Relaxed structures from a DFT study of the etch step (*O)2Si(OH)2 + HF(g) + HF(g) → (*O)SiF(OH)2 + *OH + HF(g) (HF breaking the Si-O back bond, with a second HF as the proton's relay) on α-quartz SiO2(0001) with 9.7 geminal silanols per nm²

They can include metastable forms and reference structures, such as a clean host or a free molecule. Learned potentials proposed many of the starting structures, and made any amorphous part.

A slab (F2H30O84Si35), relaxed in r2SCAN+rVV10 with the first 56 atoms held:
151
Lattice="12.8783 0 0 -6.4392 11.153 0 0 0 27.5" pbc="T T F"
O 4.898 0.035 6
H 0.004 0.703 6.009
O 0.299 1.628 6
H 8.283 2.296 6.009
O 8.578 3.221 6
H 3.683 3.89 6.009
O 3.978 4.815 6
H -0.916 5.483 6.009
O -0.621 6.408 6
H 7.363 7.076 6.009
O 7.658 8.001 6
H 2.764 8.669 6.009
O 3.058 9.595 6
H -1.836 10.263 6.009
H 6.634 0.006 6.192
H 2.035 1.599 6.192
H 10.314 3.192 6.192
H 5.714 4.786 6.192
H 1.115 6.379 6.192
H -3.484 7.972 6.192
H 4.794 9.565 6.192
O 7.541 0.274 6.441
O 2.942 1.867 6.441
O -1.658 3.46 6.441
O 6.621 5.053 6.441
O 2.022 6.647 6.441
O -2.578 8.24 6.441
O 5.701 9.833 6.441
Si 4.106 0.968 7.098
Si -0.493 2.562 7.098
Si 7.786 4.155 7.098
Si 3.187 5.748 7.098
Si -1.413 7.341 7.098
Si 6.866 8.935 7.098
Si 2.267 10.528 7.098
O 9.677 0.513 7.697
O 5.077 2.107 7.697
O 0.478 3.7 7.697
O 8.757 5.293 7.697
O 4.157 6.887 7.697
O -0.442 8.48 7.697
O -5.042 10.073 7.697
O -0.869 1.538 8.291
O 7.41 3.131 8.291
O 2.81 4.724 8.291
O -1.789 6.317 8.291
O 6.49 7.911 8.291
O 1.891 9.504 8.291
O -2.709 11.097 8.291
Si 10.744 0.739 8.89
Si 6.144 2.333 8.89
Si 1.545 3.926 8.89
Si -3.054 5.519 8.89
Si 5.225 7.113 8.89
Si 0.625 8.706 8.89
Si -3.974 10.299 8.89
O 6.63 0.907 9.465
O 2.013 2.517 9.522
O 10.298 4.109 9.512
O 5.687 5.685 9.473
O 1.088 7.282 9.474
O -3.497 8.885 9.489
O 4.81 10.473 9.463
O 10.066 1.57 10.093
O 5.467 3.156 10.099
O 0.853 4.77 10.09
O 9.146 6.373 10.093
O 4.547 7.946 10.092
O -0.064 9.531 10.092
O -4.656 11.135 10.094
Si 1.734 1.467 10.722
Si 10.023 3.059 10.712
Si 5.417 4.656 10.687
Si 0.822 6.263 10.698
Si -3.763 7.864 10.713
Si 4.5 9.448 10.669
Si -0.12 11.032 10.671
O 4.851 0.102 11.294
O 3.022 9.69 11.267
O 0.273 1.656 11.387
O 8.554 3.25 11.359
O 3.96 4.844 11.356
O -0.602 6.499 11.423
O 7.676 8.112 11.412
O 7.423 0.098 11.829
O 6.566 4.907 11.794
O 1.987 6.511 11.788
O -2.616 8.11 11.829
O 5.6 9.673 11.833
O 2.855 1.67 11.875
O -1.726 3.267 11.854
Si 2.32 10.579 12.416
Si 4.172 0.96 12.481
Si -0.438 2.561 12.524
Si 7.852 4.203 12.461
Si 3.264 5.803 12.458
Si -1.329 7.434 12.53
Si 6.91 9.024 12.51
O 9.792 0.555 12.919
O 8.948 5.278 12.948
O 4.359 6.876 12.948
O 5.235 2.038 13.029
O 0.637 3.635 13.058
O -0.294 8.53 13.1
O -4.984 10.171 13.072
O 3.775 0.008 13.727
O 1.979 9.68 13.706
O -0.913 1.692 13.81
O 7.373 3.396 13.771
O 2.788 4.997 13.769
O -1.825 6.592 13.816
O 6.465 8.169 13.807
Si 10.627 0.905 14.256
Si 6.151 2.472 14.294
Si 1.577 4.069 14.307
Si -3.064 5.658 14.266
Si 5.226 7.239 14.268
Si 0.733 8.85 14.319
Si -3.993 10.462 14.32
O 6.946 1.277 15.037
O 2.383 2.885 15.047
O -2.328 4.432 15.012
O 5.965 5.997 14.992
O 1.436 7.555 14.988
H -3.916 8.193 15.043
H 4.333 9.82 15.031
O -3.555 9.113 15.114
O 4.685 10.741 15.076
H 6.621 0.368 15.231
O 9.74 1.883 15.207
H 2.044 1.977 15.237
H 10.138 3.556 15.173
H 5.564 5.12 15.172
H 7.878 6.294 15.234
O 8.821 6.548 15.219
H 1.012 6.69 15.171
O 4.251 8.121 15.243
H 8.785 1.675 15.265
H 4.261 3.197 15.276
O 5.22 3.387 15.275
H -0.305 4.789 15.306
O 0.649 4.983 15.298
H 3.311 7.856 15.265
O 1.81 0.367 15.368
O 0.043 9.844 15.398
H 1.134 0.066 16.02
H -0.625 9.505 16.036
H 5.627 10.757 16.247
H -2.584 9.045 16.256
F -1.868 8.986 16.914
F 6.331 10.767 16.92

A slab (F2H30O84Si35), relaxed in r2SCAN+rVV10 with the first 56 atoms held:
151
Lattice="12.8783 0 0 -6.4392 11.153 0 0 0 27.5" pbc="T T F"
O 4.898 0.035 6
H 0.004 0.703 6.009
O 0.299 1.628 6
H 8.283 2.296 6.009
O 8.578 3.221 6
H 3.683 3.89 6.009
O 3.978 4.815 6
H -0.916 5.483 6.009
O -0.621 6.408 6
H 7.363 7.076 6.009
O 7.658 8.001 6
H 2.764 8.669 6.009
O 3.058 9.595 6
H -1.836 10.263 6.009
H 6.634 0.006 6.192
H 2.035 1.599 6.192
H 10.314 3.192 6.192
H 5.714 4.786 6.192
H 1.115 6.379 6.192
H -3.484 7.972 6.192
H 4.794 9.565 6.192
O 7.541 0.274 6.441
O 2.942 1.867 6.441
O -1.658 3.46 6.441
O 6.621 5.053 6.441
O 2.022 6.647 6.441
O -2.578 8.24 6.441
O 5.701 9.833 6.441
Si 4.106 0.968 7.098
Si -0.493 2.562 7.098
Si 7.786 4.155 7.098
Si 3.187 5.748 7.098
Si -1.413 7.341 7.098
Si 6.866 8.935 7.098
Si 2.267 10.528 7.098
O 9.677 0.513 7.697
O 5.077 2.107 7.697
O 0.478 3.7 7.697
O 8.757 5.293 7.697
O 4.157 6.887 7.697
O -0.442 8.48 7.697
O -5.042 10.073 7.697
O -0.869 1.538 8.291
O 7.41 3.131 8.291
O 2.81 4.724 8.291
O -1.789 6.317 8.291
O 6.49 7.911 8.291
O 1.891 9.504 8.291
O -2.709 11.097 8.291
Si 10.744 0.739 8.89
Si 6.144 2.333 8.89
Si 1.545 3.926 8.89
Si -3.054 5.519 8.89
Si 5.225 7.113 8.89
Si 0.625 8.706 8.89
Si -3.974 10.299 8.89
O 6.623 0.913 9.477
O 2.025 2.513 9.495
O 10.316 4.095 9.46
O 5.679 5.689 9.493
O 1.105 7.298 9.513
O -3.508 8.875 9.481
O 4.781 10.471 9.477
O 10.048 1.566 10.086
O 5.467 3.162 10.101
O 0.858 4.768 10.088
O 9.15 6.348 10.099
O 4.541 7.945 10.093
O -0.063 9.552 10.089
O -4.636 11.14 10.101
Si 1.758 1.48 10.709
Si 10.005 3.067 10.664
Si 5.41 4.656 10.706
Si 0.825 6.253 10.715
Si -3.777 7.845 10.697
Si 4.5 9.441 10.688
Si -0.089 11.046 10.699
O 8.54 3.307 11.289
O 4.915 0.145 11.396
O 0.29 1.681 11.361
O 3.957 4.836 11.39
O -0.625 6.474 11.391
O 7.64 8.04 11.357
O 3.046 9.65 11.356
O 7.498 0.129 11.812
O 2.887 1.729 11.844
O -1.757 3.279 11.81
O 6.545 4.902 11.832
O -2.637 8.093 11.816
O 5.639 9.675 11.808
O 1.96 6.449 11.855
Si 7.868 4.217 12.442
Si 4.188 1.05 12.524
Si -0.452 2.606 12.457
Si 3.246 5.745 12.524
Si -1.342 7.416 12.496
Si 6.934 8.983 12.467
Si 2.351 10.589 12.475
O 0.588 3.736 12.948
O 8.939 5.309 12.949
O 9.867 0.523 12.978
O -0.282 8.514 13.015
O -4.872 10.073 12.963
O 5.217 2.145 13.113
O 4.316 6.819 13.06
O 7.481 3.332 13.73
O 3.71 0.174 13.789
O -0.862 1.782 13.785
O 2.774 4.874 13.814
O -1.806 6.582 13.8
O 6.476 8.157 13.775
O 1.911 9.75 13.78
Si 10.769 0.874 14.279
Si 6.256 2.463 14.324
Si 1.436 4.095 14.267
Si -3.056 5.665 14.263
Si 5.256 7.242 14.311
Si 0.662 8.858 14.291
Si -3.976 10.427 14.271
O 6.999 1.187 14.975
H 1.604 1.829 15.02
O -2.304 4.414 14.968
O 6.045 6.038 15.044
O 1.415 7.596 14.969
O -3.296 9.175 15.016
O 5.08 10.776 14.98
O 1.931 2.77 15.093
O 1.495 0.213 15.217
H 10.167 3.548 15.169
O 0.555 5.057 15.242
H 5.705 5.138 15.239
H 0.974 6.749 15.18
H -3.701 8.3 15.172
H 4.673 9.908 15.181
H -5.887 11.109 15.237
H 6.558 0.358 15.256
H 8.898 1.556 15.297
O 9.852 1.765 15.294
H -0.399 4.853 15.283
H 7.925 6.339 15.264
O 8.881 6.537 15.27
H 3.379 7.964 15.294
O 4.334 8.154 15.308
O -0.199 9.758 15.34
O 5.542 3.448 15.409
H -1.155 9.621 15.423
H 4.858 3.129 16.022
H 2.773 2.762 16.188
F 4.499 0.386 16.643
H 4.034 1.165 16.898
F 3.453 2.687 16.937

A slab (F2H30O84Si35), relaxed in r2SCAN+rVV10 with the first 56 atoms held:
151
Lattice="12.8783 0 0 -6.4392 11.153 0 0 0 27.5" pbc="T T F"
O 4.898 0.035 6
H 0.004 0.703 6.009
O 0.299 1.628 6
H 8.283 2.296 6.009
O 8.578 3.221 6
H 3.683 3.89 6.009
O 3.978 4.815 6
H -0.916 5.483 6.009
O -0.621 6.408 6
H 7.363 7.076 6.009
O 7.658 8.001 6
H 2.764 8.669 6.009
O 3.058 9.595 6
H -1.836 10.263 6.009
H 6.634 0.006 6.192
H 2.035 1.599 6.192
H 10.314 3.192 6.192
H 5.714 4.786 6.192
H 1.115 6.379 6.192
H -3.484 7.972 6.192
H 4.794 9.565 6.192
O 7.541 0.274 6.441
O 2.942 1.867 6.441
O -1.658 3.46 6.441
O 6.621 5.053 6.441
O 2.022 6.647 6.441
O -2.578 8.24 6.441
O 5.701 9.833 6.441
Si 4.106 0.968 7.098
Si -0.493 2.562 7.098
Si 7.786 4.155 7.098
Si 3.187 5.748 7.098
Si -1.413 7.341 7.098
Si 6.866 8.935 7.098
Si 2.267 10.528 7.098
O 9.677 0.513 7.697
O 5.077 2.107 7.697
O 0.478 3.7 7.697
O 8.757 5.293 7.697
O 4.157 6.887 7.697
O -0.442 8.48 7.697
O -5.042 10.073 7.697
O -0.869 1.538 8.291
O 7.41 3.131 8.291
O 2.81 4.724 8.291
O -1.789 6.317 8.291
O 6.49 7.911 8.291
O 1.891 9.504 8.291
O -2.709 11.097 8.291
Si 10.744 0.739 8.89
Si 6.144 2.333 8.89
Si 1.545 3.926 8.89
Si -3.054 5.519 8.89
Si 5.225 7.113 8.89
Si 0.625 8.706 8.89
Si -3.974 10.299 8.89
O 6.622 0.911 9.481
O 2.003 2.513 9.521
O 10.302 4.11 9.511
O 5.685 5.688 9.476
O 1.105 7.29 9.482
O -3.473 8.883 9.467
O 4.815 10.478 9.475
O 10.059 1.569 10.088
O 5.462 3.169 10.097
O 0.863 4.777 10.093
O 9.138 6.369 10.086
O 4.545 7.945 10.094
O -0.085 9.529 10.079
O -4.655 11.127 10.097
Si 1.722 1.461 10.719
Si 10.016 3.057 10.705
Si 5.419 4.667 10.699
Si 0.832 6.271 10.705
Si -3.771 7.866 10.685
Si 4.485 9.446 10.673
Si -0.149 11.023 10.671
O 2.998 9.692 11.245
O 4.816 0.096 11.28
O 8.546 3.249 11.345
O 7.65 8.143 11.326
O 0.253 1.634 11.371
O 3.987 4.89 11.409
O -0.603 6.52 11.406
O 7.378 0.064 11.848
O 6.579 4.921 11.795
O 1.984 6.514 11.812
O -2.654 8.096 11.83
O 2.836 1.674 11.876
O -1.739 3.254 11.855
O 5.564 9.651 11.864
Si 2.281 10.542 12.414
Si 4.151 0.954 12.476
Si -0.454 2.533 12.515
Si 7.856 4.199 12.457
Si 3.248 5.814 12.519
Si -1.34 7.45 12.512
Si 6.905 8.998 12.477
O 9.726 0.549 12.912
O 8.963 5.261 12.949
O 5.23 2.018 13.02
O 0.627 3.59 13.056
O 4.298 6.905 13.082
O -0.347 8.588 13.063
O -5 10.145 13.061
O 3.749 0.009 13.724
O 6.542 8.057 13.736
O 1.978 9.607 13.689
O -0.941 1.65 13.79
O 7.373 3.378 13.756
O 2.757 4.952 13.785
O -1.804 6.584 13.798
Si 10.578 0.902 14.23
Si 6.158 2.445 14.278
Si 1.558 4.013 14.318
Si -3.028 5.638 14.253
Si 5.311 7.177 14.308
Si 0.696 8.815 14.301
Si -3.998 10.419 14.303
O 6.959 1.258 15.023
O 2.388 2.818 15.023
O -2.285 4.402 14.981
O 6.056 5.907 14.98
O 1.254 7.475 14.959
H -3.888 8.146 15.017
H 4.149 9.837 14.955
O 4.593 10.703 15.033
H 0.816 6.626 15.14
O -3.52 9.064 15.063
H 6.647 0.336 15.205
O 9.719 1.884 15.2
H 10.16 3.538 15.155
H 5.633 5.039 15.166
H 7.922 6.233 15.234
O 8.861 6.502 15.236
H 8.759 1.685 15.254
H 2.027 1.936 15.26
H 4.269 3.169 15.262
O 5.228 3.354 15.271
H -0.356 4.659 15.294
O 0.598 4.855 15.335
O 1.783 0.277 15.393
O 4.457 8.039 15.404
O 0.051 9.861 15.372
H -0.607 9.538 16.025
H -5.303 11.039 16.014
H 5.605 10.46 16.079
H -2.568 9.044 16.233
H 4.82 8.084 16.294
F 6.298 10.21 16.724
F -1.876 9.033 16.917

A slab (F2H30O84Si35), relaxed in r2SCAN+rVV10 with the first 56 atoms held:
151
Lattice="12.8783 0 0 -6.4392 11.153 0 0 0 27.5" pbc="T T F"
O 4.898 0.035 6
H 0.004 0.703 6.009
O 0.299 1.628 6
H 8.283 2.296 6.009
O 8.578 3.221 6
H 3.683 3.89 6.009
O 3.978 4.815 6
H -0.916 5.483 6.009
O -0.621 6.408 6
H 7.363 7.076 6.009
O 7.658 8.001 6
H 2.764 8.669 6.009
O 3.058 9.595 6
H -1.836 10.263 6.009
H 6.634 0.006 6.192
H 2.035 1.599 6.192
H 10.314 3.192 6.192
H 5.714 4.786 6.192
H 1.115 6.379 6.192
H -3.484 7.972 6.192
H 4.794 9.565 6.192
O 7.541 0.274 6.441
O 2.942 1.867 6.441
O -1.658 3.46 6.441
O 6.621 5.053 6.441
O 2.022 6.647 6.441
O -2.578 8.24 6.441
O 5.701 9.833 6.441
Si 4.106 0.968 7.098
Si -0.493 2.562 7.098
Si 7.786 4.155 7.098
Si 3.187 5.748 7.098
Si -1.413 7.341 7.098
Si 6.866 8.935 7.098
Si 2.267 10.528 7.098
O 9.677 0.513 7.697
O 5.077 2.107 7.697
O 0.478 3.7 7.697
O 8.757 5.293 7.697
O 4.157 6.887 7.697
O -0.442 8.48 7.697
O -5.042 10.073 7.697
O -0.869 1.538 8.291
O 7.41 3.131 8.291
O 2.81 4.724 8.291
O -1.789 6.317 8.291
O 6.49 7.911 8.291
O 1.891 9.504 8.291
O -2.709 11.097 8.291
Si 10.744 0.739 8.89
Si 6.144 2.333 8.89
Si 1.545 3.926 8.89
Si -3.054 5.519 8.89
Si 5.225 7.113 8.89
Si 0.625 8.706 8.89
Si -3.974 10.299 8.89
O 6.603 0.911 9.492
O 2.02 2.514 9.506
O 10.294 4.096 9.477
O 5.703 5.693 9.479
O 1.1 7.285 9.477
O -3.495 8.882 9.487
O 4.779 10.468 9.472
O 10.07 1.57 10.098
O 5.466 3.168 10.094
O 0.86 4.766 10.091
O 9.16 6.357 10.102
O 4.535 7.942 10.09
O -0.054 9.539 10.097
O -4.655 11.137 10.092
Si 1.75 1.472 10.713
Si 10.027 3.067 10.694
Si 5.426 4.663 10.692
Si 0.829 6.26 10.696
Si -3.76 7.852 10.703
Si 4.492 9.44 10.683
Si -0.101 11.031 10.708
O 3.04 9.662 11.35
O 4.891 0.074 11.399
O 0.296 1.679 11.389
O 8.569 3.268 11.359
O 3.973 4.874 11.362
O -0.617 6.484 11.38
O 7.657 8.054 11.363
O 7.481 0.123 11.824
O 2.887 1.684 11.845
O -1.709 3.312 11.811
O 6.568 4.9 11.81
O 1.978 6.499 11.807
O -2.624 8.101 11.83
O 5.63 9.669 11.807
Si 4.177 0.991 12.524
Si -0.417 2.628 12.489
Si 7.862 4.206 12.469
Si 3.274 5.818 12.475
Si -1.318 7.424 12.497
Si 6.93 8.99 12.461
Si 2.344 10.592 12.476
O 9.847 0.543 12.976
O 0.653 3.721 12.996
O 8.939 5.291 12.976
O 4.353 6.902 12.978
O -0.244 8.505 13.02
O -4.891 10.099 12.959
O 5.235 2.084 13.051
O 3.703 0.136 13.818
O -0.888 1.815 13.803
O 7.403 3.368 13.771
O 2.828 4.978 13.779
O -1.789 6.58 13.793
O 6.503 8.172 13.785
O 1.926 9.75 13.786
Si 10.737 0.909 14.28
Si 6.143 2.518 14.323
Si 1.581 4.08 14.277
Si -3.044 5.682 14.269
Si 5.256 7.267 14.276
Si 0.732 8.776 14.29
Si -4.058 10.492 14.282
O 1.574 7.504 14.851
O 2.33 2.842 14.994
O -2.332 4.452 15.034
O 6.008 6.025 14.99
O 5.036 10.816 15.004
O 6.869 1.31 15.122
H 1.139 6.675 15.14
H -3.814 8.273 15.114
O 1.479 0.328 15.215
H 1.906 1.977 15.179
H 10.147 3.573 15.194
H 5.59 5.162 15.195
H 7.933 6.388 15.236
O 8.881 6.62 15.22
H 3.373 7.945 15.24
O -3.556 9.228 15.178
H 4.639 9.939 15.178
H 0.531 0.11 15.278
H 8.855 1.624 15.291
O 9.81 1.814 15.277
H 4.253 3.261 15.265
O 5.209 3.45 15.288
H -0.286 4.813 15.296
O 0.672 4.98 15.298
O 4.326 8.16 15.278
O -0.228 9.432 15.409
H 6.394 0.861 15.845
H 0.123 9.696 16.263
H -2.941 9.56 16.468
F 5.781 0.186 17.325
F -2.595 9.863 17.343
H -1.456 10.791 17.324

A slab (FH29O84Si35), relaxed in r2SCAN+rVV10 with the first 56 atoms held:
149
Lattice="12.8783 0 0 -6.4392 11.153 0 0 0 27.5" pbc="T T F"
O 4.898 0.035 6
H 0.004 0.703 6.009
O 0.299 1.628 6
H 8.283 2.296 6.009
O 8.578 3.221 6
H 3.683 3.89 6.009
O 3.978 4.815 6
H -0.916 5.483 6.009
O -0.621 6.408 6
H 7.363 7.076 6.009
O 7.658 8.001 6
H 2.764 8.669 6.009
O 3.058 9.595 6
H -1.836 10.263 6.009
H 6.634 0.006 6.192
H 2.035 1.599 6.192
H 10.314 3.192 6.192
H 5.714 4.786 6.192
H 1.115 6.379 6.192
H -3.484 7.972 6.192
H 4.794 9.565 6.192
O 7.541 0.274 6.441
O 2.942 1.867 6.441
O -1.658 3.46 6.441
O 6.621 5.053 6.441
O 2.022 6.647 6.441
O -2.578 8.24 6.441
O 5.701 9.833 6.441
Si 4.106 0.968 7.098
Si -0.493 2.562 7.098
Si 7.786 4.155 7.098
Si 3.187 5.748 7.098
Si -1.413 7.341 7.098
Si 6.866 8.935 7.098
Si 2.267 10.528 7.098
O 9.677 0.513 7.697
O 5.077 2.107 7.697
O 0.478 3.7 7.697
O 8.757 5.293 7.697
O 4.157 6.887 7.697
O -0.442 8.48 7.697
O -5.042 10.073 7.697
O -0.869 1.538 8.291
O 7.41 3.131 8.291
O 2.81 4.724 8.291
O -1.789 6.317 8.291
O 6.49 7.911 8.291
O 1.891 9.504 8.291
O -2.709 11.097 8.291
Si 10.744 0.739 8.89
Si 6.144 2.333 8.89
Si 1.545 3.926 8.89
Si -3.054 5.519 8.89
Si 5.225 7.113 8.89
Si 0.625 8.706 8.89
Si -3.974 10.299 8.89
O 6.696 0.917 9.433
O 2.011 2.516 9.526
O 10.276 4.108 9.51
O 5.683 5.686 9.481
O 1.087 7.284 9.492
O -3.463 8.885 9.457
O 4.81 10.499 9.534
O 10.029 1.582 10.073
O 5.465 3.152 10.101
O 0.809 4.75 10.063
O 9.15 6.389 10.096
O 4.569 7.96 10.101
O -0.073 9.537 10.076
O -4.659 11.122 10.101
Si -0.11 11.047 10.624
Si 1.712 1.46 10.716
Si 9.981 3.063 10.709
Si 5.395 4.653 10.691
Si 0.754 6.235 10.674
Si -3.739 7.89 10.695
Si 4.516 9.446 10.729
O 4.835 0.194 11.132
O 3.916 4.845 11.317
O -0.704 6.454 11.329
O 3.03 9.664 11.332
O 0.24 1.64 11.363
O 8.532 3.292 11.389
O 7.731 8.241 11.396
O 7.393 0.07 11.828
O -1.755 3.268 11.834
O 6.515 4.906 11.828
O 1.853 6.408 11.836
O -2.608 8.147 11.825
O 2.814 1.643 11.888
O 5.609 9.635 11.92
Si 4.181 0.952 12.4
Si 2.289 10.572 12.446
Si -0.469 2.562 12.492
Si 7.811 4.222 12.508
Si 3.165 5.722 12.451
Si -1.347 7.388 12.483
Si 6.879 8.891 12.599
O 9.746 0.571 12.928
O 5.215 2.038 12.982
O 0.61 3.632 13.012
O 8.872 5.314 13.035
O 4.143 6.869 12.982
O -0.245 8.445 13
H -3.099 10.321 13.396
O 6.431 7.745 13.624
O -5.128 9.886 13.564
O -2.498 11.047 13.601
O -0.933 1.715 13.794
O 7.324 3.377 13.795
O 2.794 4.844 13.752
O -1.824 6.57 13.78
O 1.924 9.708 13.764
Si 10.628 0.889 14.244
Si 6.124 2.404 14.272
Si 1.544 3.979 14.29
Si -3.045 5.639 14.311
Si 5.122 7.063 14.25
Si 0.68 8.807 14.278
O 6.952 1.183 14.943
O -2.22 4.368 14.899
O 2.292 2.734 15.002
O 5.692 5.791 15.029
O 1.416 7.563 15.005
H 4.396 9.868 15.034
O 4.82 10.748 14.985
H 6.58 0.306 15.166
H 10.213 3.54 15.165
H 5.31 4.907 15.193
H 1.005 6.694 15.189
H -1.161 9.691 15.245
Si -5.02 9.996 15.205
H 8.792 1.638 15.266
O 9.751 1.821 15.252
H 1.865 1.888 15.255
H 4.193 2.968 15.269
O 5.145 3.184 15.322
H -0.318 4.743 15.258
O 0.644 4.906 15.293
H 3.386 7.923 15.34
O 4.338 8.116 15.254
O -0.198 9.73 15.308
H 8.03 6.446 15.396
O 8.992 6.423 15.439
O 1.153 0.394 15.643
F -3.519 9.671 15.572
H 0.206 0.583 15.663
O 7.01 8.95 16.079
H 6.052 9.009 16.144
